Relaxed surfaces of Ba2BiScO6 (Fm-3m)

Miller indices refer to the conventional cell with roughly a = 8.4 Å. A slab's termination, or an adsorbate's site, needn't be the most stable one. Unless it was free, the lattice is the bulk crystal's, which may come from another functional.

A (311) slab (20 Ba, 10 Bi, 60 O and 10 Sc atoms), relaxed in r2SCAN+rVV10:
100
Lattice="5.9109 0 0 0 19.6043 0 0 0 28.4021" pbc="T T F"
Bi 0 0.25 7.873
O 0.753 10.938 8.359
O 5.158 10.938 8.359
O 2.955 16.319 8.645
O 1.525 1.276 8.725
O 4.386 1.276 8.725
O 0 6.5 8.663
Ba 0 16.001 8.71
Ba 2.955 6.418 8.77
Sc 2.955 2.653 9.331
Sc 0 12.52 9.347
O 0 18.494 9.471
O 1.444 13.87 9.628
O 4.467 13.87 9.628
O 1.57 4.098 9.696
O 4.341 4.098 9.696
O 2.955 8.755 9.84
Ba 0 8.88 9.787
Ba 2.955 18.687 9.865
Bi 0 5.334 10.339
Bi 2.955 15.137 10.33
Ba 2.955 11.337 10.792
Ba 0 1.845 11.089
O 0 11.721 11.149
O 1.438 16.435 11.102
O 4.473 16.435 11.102
O 2.955 1.958 11.166
O 1.49 6.601 11.204
O 4.421 6.601 11.204
Sc 2.955 8.031 11.662
Sc 0 17.821 11.682
O 1.479 19.225 12.118
O 4.431 19.225 12.118
O 0 4.309 12.215
O 2.955 14.127 12.182
Ba 2.955 4.501 12.323
O 1.476 9.438 12.262
O 4.434 9.438 12.262
Ba 0 14.267 12.341
Bi 2.955 0.879 12.952
Bi 0 10.691 12.986
Ba 0 7.108 13.515
Ba 2.955 16.893 13.555
O 0 17.08 13.587
O 1.467 2.167 13.662
O 4.444 2.167 13.662
O 2.955 7.31 13.7
O 1.467 11.99 13.706
O 4.444 11.99 13.706
Sc 0 3.564 14.201
Sc 2.955 13.367 14.201
O 1.467 4.962 14.74
O 4.444 4.962 14.74
O 1.467 14.743 14.697
O 4.444 14.743 14.697
O 2.955 19.423 14.702
O 0 9.653 14.815
Ba 2.955 9.84 14.847
Ba 0 0.02 14.887
Bi 0 16.042 15.416
Bi 2.955 6.25 15.451
Ba 2.955 2.628 16.079
Ba 0 12.466 16.062
O 1.476 17.295 16.14
O 4.434 17.295 16.14
O 0 2.819 16.187
O 2.955 12.607 16.22
O 1.479 7.508 16.284
O 4.431 7.508 16.284
Sc 0 8.912 16.72
Sc 2.955 18.702 16.741
O 1.49 0.528 17.198
O 4.421 0.528 17.198
O 2.955 5.17 17.236
Ba 0 5.284 17.313
O 1.438 10.298 17.3
O 4.473 10.298 17.3
O 0 15.012 17.253
Ba 2.955 15.396 17.61
Bi 0 1.794 18.063
Bi 2.955 11.597 18.072
Ba 2.955 8.046 18.537
Ba 0 17.853 18.615
O 2.955 17.978 18.562
O 1.57 3.031 18.706
O 4.341 3.031 18.706
O 1.444 12.863 18.774
O 4.467 12.863 18.774
O 0 8.239 18.931
Sc 2.955 4.475 19.071
Sc 0 14.213 19.055
Ba 2.955 0.711 19.632
O 0 0.629 19.739
O 1.525 5.853 19.678
O 4.386 5.853 19.678
Ba 0 10.732 19.693
O 2.955 10.414 19.757
O 0.753 15.795 20.043
O 5.158 15.795 20.043
Bi 0 6.879 20.529

A (210) slab (12 Ba, 6 Bi, 36 O and 6 Sc atoms), relaxed in r2SCAN+rVV10:
60
Lattice="8.3593 0 0 -4.1796 9.346 0 0 0 27.0152" pbc="T T F"
O 2.722 6.096 7.563
Ba 2.073 8.7 8.106
O 2.497 4.797 8.242
Bi -0.077 5.595 8.717
O -0.209 1.042 8.946
O -2.19 5.371 8.881
O 4.466 1.036 8.964
Sc 4.213 5.709 8.969
Ba 2.174 2.58 9.683
O 0.243 7.395 9.699
O 3.98 7.454 9.807
Ba 6.236 2.724 9.92
O 0.147 4.572 10.526
Sc -0.007 9.34 10.61
Bi 0.021 0.006 10.717
O 2.098 0.002 10.717
O 4.006 4.605 10.661
O 2.098 9.287 10.893
O 0.024 1.853 11.728
O 4.148 1.858 11.693
Ba -2.072 6.585 11.674
Ba 2.065 6.572 11.713
O 6.268 3.808 12.439
Sc 0.016 3.723 12.541
Bi 4.167 3.74 12.578
O -0.098 8.339 12.557
O 4.297 8.351 12.563
O 2.079 3.744 12.667
Ba 2.108 0.936 13.497
Ba 6.251 0.933 13.518
O -0.038 5.6 13.499
O 4.217 5.615 13.516
O 2.1 7.471 14.348
Bi 0.013 7.475 14.437
O -0.118 2.864 14.452
O 4.277 2.876 14.458
Sc 4.164 7.492 14.474
O -2.088 7.408 14.576
O 4.211 0.011 15.322
O 8.335 0.017 15.287
Ba 2.115 4.643 15.302
Ba 6.251 4.631 15.341
O 2.081 1.928 16.122
Bi -0.021 1.863 16.298
O 6.262 1.867 16.298
Sc 4.187 1.875 16.406
O 0.174 6.61 16.354
O 4.032 6.643 16.489
Ba -2.057 8.491 17.095
O 0.2 3.761 17.209
O 3.936 3.82 17.316
Ba 2.006 8.635 17.332
Sc -0.033 5.506 18.046
O 0.209 0.827 18.069
O 3.894 0.833 18.051
O -1.99 5.845 18.134
Bi 4.257 5.62 18.299
O 1.683 6.418 18.774
Ba 2.106 2.515 18.909
O 1.457 5.119 19.453

A (100) slab (6 Ba, 3 Bi, 18 O and 3 Sc atoms), relaxed in r2SCAN+rVV10 with the first 10 atoms held:
30
Lattice="5.9109 0 0 0 5.9109 0 0 0 26.2502" pbc="T T F"
Sc 0 0 12.08
O 1.477 1.477 12.08
O 4.434 1.477 12.08
Bi 2.955 2.955 12.08
O 1.477 4.434 12.08
O 4.434 4.434 12.08
O 0 0 14.168
Ba 2.955 0 14.169
Ba 0 2.955 14.169
O 2.955 2.955 14.171
Bi 0 0 7.963
O 1.473 1.473 7.964
O 4.438 1.473 7.964
Sc 2.955 2.955 7.973
O 1.473 4.438 7.964
O 4.438 4.438 7.964
Ba 2.955 0 9.946
Ba 0 2.955 9.946
O 0 0 10.011
O 2.955 2.955 9.96
Bi 0 0 16.267
O 1.476 1.476 16.273
O 4.435 1.476 16.273
Sc 2.955 2.955 16.347
O 1.476 4.435 16.273
O 4.435 4.435 16.273
Ba 2.955 0 18.19
Ba 0 2.955 18.19
O 2.955 2.955 18.348
O 0 0 18.359

A (211) slab (12 Ba, 6 Bi, 36 O and 6 Sc atoms), relaxed in r2SCAN+rVV10:
60
Lattice="5.9109 0 0 0 14.4787 0 0 0 26.0371" pbc="T T F"
O 2.204 10.765 7.641
O 3.707 10.765 7.641
Bi 2.955 4.85 8.74
Ba 2.955 8.556 8.716
O 0 8.58 8.902
Sc 2.955 12.099 8.94
Ba 2.955 1.148 8.986
O 0 1.511 8.952
O 1.52 13.38 9.496
O 4.391 13.38 9.496
O 1.508 5.932 9.639
O 4.403 5.932 9.639
O 2.955 3.439 10.269
Sc 0 7.279 10.276
Ba 0 10.699 10.255
Bi 0 0.035 10.38
O 2.955 10.898 10.51
Ba 0 3.644 10.603
O 1.492 8.459 11.3
O 4.418 8.459 11.3
O 1.516 1.14 11.405
O 4.395 1.14 11.405
O 0 13.211 12.031
O 0 6.066 12.167
Ba 2.955 6.097 12.216
Bi 2.955 9.614 12.194
Ba 2.955 13.292 12.228
Sc 2.955 2.389 12.27
O 1.469 3.64 12.958
O 4.442 3.64 12.958
O 1.487 10.838 13.079
O 4.424 10.838 13.079
Ba 0 1.187 13.809
Bi 0 4.864 13.843
Ba 0 8.381 13.821
Sc 0 12.089 13.767
O 2.955 8.412 13.87
O 2.955 1.268 14.006
O 1.439 13.339 14.632
O 4.472 13.339 14.632
O 1.463 6.019 14.737
O 4.448 6.019 14.737
Ba 2.955 10.835 15.434
O 0 3.581 15.527
Bi 2.955 14.444 15.657
Ba 2.955 3.78 15.782
Sc 2.955 7.199 15.762
O 0 11.04 15.768
O 1.448 8.547 16.398
O 4.463 8.547 16.398
O 1.436 1.099 16.541
O 4.475 1.099 16.541
Sc 0 2.38 17.098
O 2.955 5.899 17.135
O 2.955 12.968 17.085
Ba 0 13.33 17.051
Ba 0 5.922 17.321
Bi 0 9.629 17.298
O 0.752 3.714 18.396
O 5.159 3.714 18.396

A (111) slab (12 Ba, 6 Bi, 36 O and 6 Sc atoms), relaxed in r2SCAN+rVV10:
60
Lattice="5.9109 0 0 0 10.238 0 0 0 30.2787" pbc="T T F"
Sc 0 3.413 8.156
O 0 1.718 8.944
O 1.483 4.257 8.909
O 4.428 4.257 8.909
O 2.955 6.821 9.199
Ba 0 7.06 9.221
Ba 2.955 1.381 9.25
O 1.506 9.389 9.256
O 4.405 9.389 9.256
Bi 2.955 5.127 10.233
Bi 0 10.223 10.305
O 2.955 3.386 11.346
Ba 2.955 8.475 11.411
O 1.45 0.947 11.504
O 4.461 0.947 11.504
O 1.436 5.894 11.514
O 4.475 5.894 11.514
Ba 0 3.431 11.626
O 0 8.523 11.601
Sc 2.955 1.701 12.735
Sc 0 6.817 12.735
O 2.955 0.01 13.907
O 1.486 2.612 13.897
O 4.425 2.612 13.897
Ba 2.955 5.143 13.917
Ba 0 10.211 13.917
O 0 5.128 13.986
O 1.481 7.645 13.966
O 4.43 7.645 13.966
Bi 0 3.413 15.139
Bi 2.955 8.532 15.139
O 0 1.697 16.293
O 1.481 9.418 16.312
O 4.43 9.418 16.312
Ba 2.955 1.682 16.361
O 1.486 4.213 16.382
O 4.425 4.213 16.382
O 2.955 6.815 16.372
Ba 0 6.852 16.361
Sc 0 0.009 17.543
Sc 2.955 5.124 17.543
Ba 0 3.395 18.653
O 0 8.54 18.678
O 1.436 0.931 18.764
O 4.475 0.931 18.764
O 1.45 5.878 18.774
O 4.461 5.878 18.774
O 2.955 3.44 18.933
Ba 2.955 8.589 18.868
Bi 2.955 1.698 20.046
Bi 0 6.841 19.974
Ba 2.955 5.445 21.029
O 1.506 7.674 21.023
O 4.405 7.674 21.023
O 2.955 0.004 21.08
Ba 0 10.003 21.058
O 0 5.108 21.334
O 1.483 2.569 21.369
O 4.428 2.569 21.369
Sc 0 3.412 22.122

A (100) slab (10 Ba, 5 Bi, 30 O and 5 Sc atoms), relaxed in r2SCAN+rVV10 with the first 20 atoms held:
50
Lattice="5.9109 0 0 0 5.9109 0 0 0 34.6095" pbc="T T F"
O 0 0 14.168
Ba 2.955 0 14.169
Ba 0 2.955 14.169
O 2.955 2.955 14.171
Bi 0 0 16.259
O 1.479 1.479 16.259
O 4.432 1.479 16.259
Sc 2.955 2.955 16.259
O 1.479 4.432 16.259
O 4.432 4.432 16.259
Ba 2.955 0 18.349
Ba 0 2.955 18.349
O 2.955 2.955 18.348
O 0 0 18.35
Sc 0 0 20.439
O 1.477 1.477 20.439
O 4.434 1.477 20.439
Bi 2.955 2.955 20.439
O 1.477 4.434 20.439
O 4.434 4.434 20.439
Bi 0 0 7.963
O 1.473 1.473 7.966
O 4.438 1.473 7.966
Sc 2.955 2.955 7.977
O 1.473 4.438 7.966
O 4.438 4.438 7.966
Ba 2.955 0 9.946
Ba 0 2.955 9.946
O 0 0 10.013
O 2.955 2.955 9.961
Sc 0 0 12.077
O 1.483 1.483 12.077
O 4.428 1.483 12.077
Bi 2.955 2.955 12.087
O 1.483 4.428 12.077
O 4.428 4.428 12.077
O 0 0 22.541
Ba 2.955 0 22.497
Ba 0 2.955 22.497
O 2.955 2.955 22.515
Bi 0 0 24.628
O 1.476 1.476 24.626
O 4.435 1.476 24.626
O 1.476 4.435 24.626
O 4.435 4.435 24.626
Sc 2.955 2.955 24.703
Ba 2.955 0 26.541
Ba 0 2.955 26.541
O 0 0 26.719
O 2.955 2.955 26.699

A (311) slab (28 Ba, 14 Bi, 84 O and 14 Sc atoms), relaxed in r2SCAN+rVV10 with the first 42 atoms held:
140
Lattice="5.9109 0 0 0 19.6043 0 0 0 33.4429" pbc="T T F"
Sc 0 3.564 14.201
Sc 2.955 13.367 14.201
Ba 0 0 14.831
O 2.955 0 14.832
O 1.477 4.9 14.831
O 4.434 4.9 14.831
O 0 9.802 14.832
Ba 2.955 9.802 14.831
O 1.479 14.702 14.831
O 4.432 14.702 14.831
Bi 2.955 6.238 15.461
Bi 0 16.04 15.461
O 0 2.674 16.09
Ba 2.955 2.673 16.091
O 1.477 7.575 16.092
O 4.434 7.575 16.092
Ba 0 12.475 16.091
O 2.955 12.476 16.09
O 1.479 17.377 16.092
O 4.432 17.377 16.092
Sc 0 8.911 16.721
Sc 2.955 18.713 16.721
O 1.479 0.445 17.351
O 4.432 0.445 17.351
Ba 0 5.347 17.352
O 2.955 5.346 17.353
O 1.477 10.247 17.351
O 4.434 10.247 17.351
O 0 15.148 17.353
Ba 2.955 15.149 17.352
Bi 0 1.782 17.982
Bi 2.955 11.584 17.982
O 1.479 3.12 18.612
O 4.432 3.12 18.612
O 0 8.02 18.611
Ba 2.955 8.02 18.612
O 1.477 12.922 18.612
O 4.434 12.922 18.612
Ba 0 17.822 18.612
O 2.955 17.823 18.611
Sc 2.955 4.456 19.242
Sc 0 14.258 19.242
Bi 0 0.238 7.888
O 0.752 10.964 8.311
O 5.159 10.964 8.311
O 0 6.494 8.639
O 2.955 16.337 8.649
O 1.526 1.277 8.713
O 4.385 1.277 8.713
Ba 0 16.021 8.735
Ba 2.955 6.445 8.765
Sc 2.955 2.657 9.329
Sc 0 12.52 9.33
O 0 18.529 9.532
O 1.561 4.076 9.723
O 4.35 4.076 9.723
O 1.437 13.883 9.677
O 4.474 13.883 9.677
O 2.955 8.778 9.84
Ba 0 8.905 9.765
Ba 2.955 18.711 9.902
Bi 0 5.351 10.331
Bi 2.955 15.16 10.339
Ba 2.955 11.352 10.862
Ba 0 1.882 11.084
O 2.955 1.893 11.14
O 0 11.667 11.096
O 1.44 16.475 11.093
O 4.471 16.475 11.093
O 1.491 6.612 11.162
O 4.42 6.612 11.162
Sc 2.955 8.03 11.661
Sc 0 17.813 11.694
O 0 4.351 12.235
O 2.955 14.263 12.238
O 1.486 19.193 12.233
O 4.424 19.193 12.233
Ba 2.955 4.534 12.326
O 1.477 9.421 12.294
O 4.434 9.421 12.294
Ba 0 14.257 12.356
Bi 2.955 0.904 12.972
Bi 0 10.709 12.972
Ba 0 7.124 13.543
O 1.466 2.189 13.619
O 4.445 2.189 13.619
O 2.955 7.163 13.619
O 1.469 12.056 13.585
O 4.442 12.056 13.585
Ba 2.955 16.897 13.556
O 0 16.982 13.587
O 2.955 10.659 19.824
O 1.466 15.633 19.824
O 4.445 15.633 19.824
O 0 0.84 19.856
Ba 2.955 0.925 19.887
O 1.469 5.767 19.858
O 4.442 5.767 19.858
Ba 0 10.698 19.9
Bi 0 7.113 20.471
Bi 2.955 16.918 20.471
Ba 0 3.565 21.087
O 1.477 8.401 21.149
O 4.434 8.401 21.149
Ba 2.955 13.288 21.117
O 2.955 3.559 21.205
O 0 13.471 21.208
O 1.486 18.234 21.21
O 4.424 18.234 21.21
Sc 0 0.009 21.749
Sc 2.955 9.792 21.782
O 0 6.155 22.347
O 1.491 11.21 22.281
O 4.42 11.21 22.281
O 2.955 15.929 22.303
O 1.44 1.347 22.35
O 4.471 1.347 22.35
Ba 0 15.94 22.359
Ba 2.955 6.47 22.581
Bi 2.955 2.662 23.104
Bi 0 12.471 23.112
Ba 2.955 18.716 23.541
O 2.955 9.044 23.603
Ba 0 8.917 23.678
O 1.561 13.746 23.72
O 4.35 13.746 23.72
O 1.437 3.939 23.766
O 4.474 3.939 23.766
O 0 18.897 23.911
Sc 0 5.302 24.113
Sc 2.955 15.165 24.114
Ba 0 1.801 24.708
Ba 2.955 11.377 24.678
O 1.526 16.545 24.73
O 4.385 16.545 24.73
O 2.955 1.485 24.794
O 0 11.328 24.804
O 0.752 6.858 25.132
O 5.159 6.858 25.132
Bi 0 17.584 25.555

A (210) slab (18 Ba, 9 Bi, 54 O and 9 Sc atoms), relaxed in r2SCAN+rVV10 with the first 34 atoms held:
90
Lattice="8.3593 0 0 -4.1796 9.346 0 0 0 32.6227" pbc="T T F"
Ba 2.09 0.935 13.508
Ba 6.269 0.935 13.508
O 0 5.607 13.507
O 4.18 5.609 13.508
O 0 2.804 14.441
O 4.18 2.803 14.443
O -2.091 7.477 14.442
Bi 0 7.477 14.442
O 2.091 7.477 14.442
Sc 4.18 7.477 14.442
O 4.18 0.001 15.377
Ba -2.09 4.673 15.377
Ba 2.09 4.673 15.377
O -4.18 9.345 15.376
Bi 0 1.869 16.311
O 2.091 1.869 16.311
Sc 4.18 1.869 16.311
O 6.268 1.869 16.311
O 0 6.542 16.312
O 4.18 6.543 16.31
O 0 3.739 17.246
O 4.18 3.737 17.245
Ba -2.09 8.411 17.246
Ba 2.09 8.411 17.246
O 0 0.934 18.182
O 4.18 0.935 18.18
O -2.089 5.608 18.181
Sc 0 5.608 18.181
O 2.089 5.608 18.181
Bi 4.18 5.608 18.181
Ba 2.09 2.804 19.115
Ba 6.269 2.804 19.115
O 0 7.476 19.115
O 4.18 7.478 19.116
O 2.724 6.099 7.566
Ba 2.064 8.717 8.108
O 2.477 4.827 8.288
Bi -0.08 5.606 8.718
O -0.194 1.053 8.936
O -2.191 5.375 8.856
O 4.447 1.051 8.966
Sc 4.219 5.721 8.971
Ba 2.176 2.594 9.704
O 0.232 7.407 9.705
O 3.989 7.463 9.812
Ba 6.234 2.738 9.93
O 0.109 4.593 10.54
Sc 4.175 0.006 10.614
Bi 0.018 0.02 10.708
O 4.056 4.607 10.661
O 2.096 -0.001 10.763
O 2.097 9.308 10.86
O 0.011 1.866 11.718
O 4.159 1.864 11.695
Ba -2.062 6.593 11.675
Ba 2.06 6.58 11.721
O 6.264 3.788 12.512
Sc 0.028 3.734 12.552
Bi 4.16 3.741 12.583
O 2.082 3.75 12.61
O -0.025 8.356 12.565
O 4.229 8.382 12.564
Bi 0.02 9.343 20.04
O 2.097 9.334 20.012
Sc 8.332 0.005 20.07
O -0.049 4.703 20.059
O 4.205 4.729 20.058
O -2.085 9.296 20.11
O -0.011 1.873 20.905
O 4.2 1.874 20.928
Ba -2.118 6.492 20.948
Ba 2.12 6.505 20.902
O 2.082 3.776 21.763
Bi -0.018 3.719 21.915
O 6.263 3.739 21.86
Sc 4.185 3.732 22.008
O 0.124 8.478 21.961
O 4.071 8.491 22.083
Ba 2.125 1 22.692
O 0.191 5.622 22.81
Ba 6.183 1.144 22.918
O 3.948 5.677 22.918
O 0.194 2.685 23.687
O 3.913 2.688 23.656
Sc -0.039 7.363 23.652
O -1.988 7.709 23.767
Bi 4.26 7.478 23.905
O 1.703 8.257 24.335
Ba 2.116 4.367 24.514
O 1.456 6.985 25.057
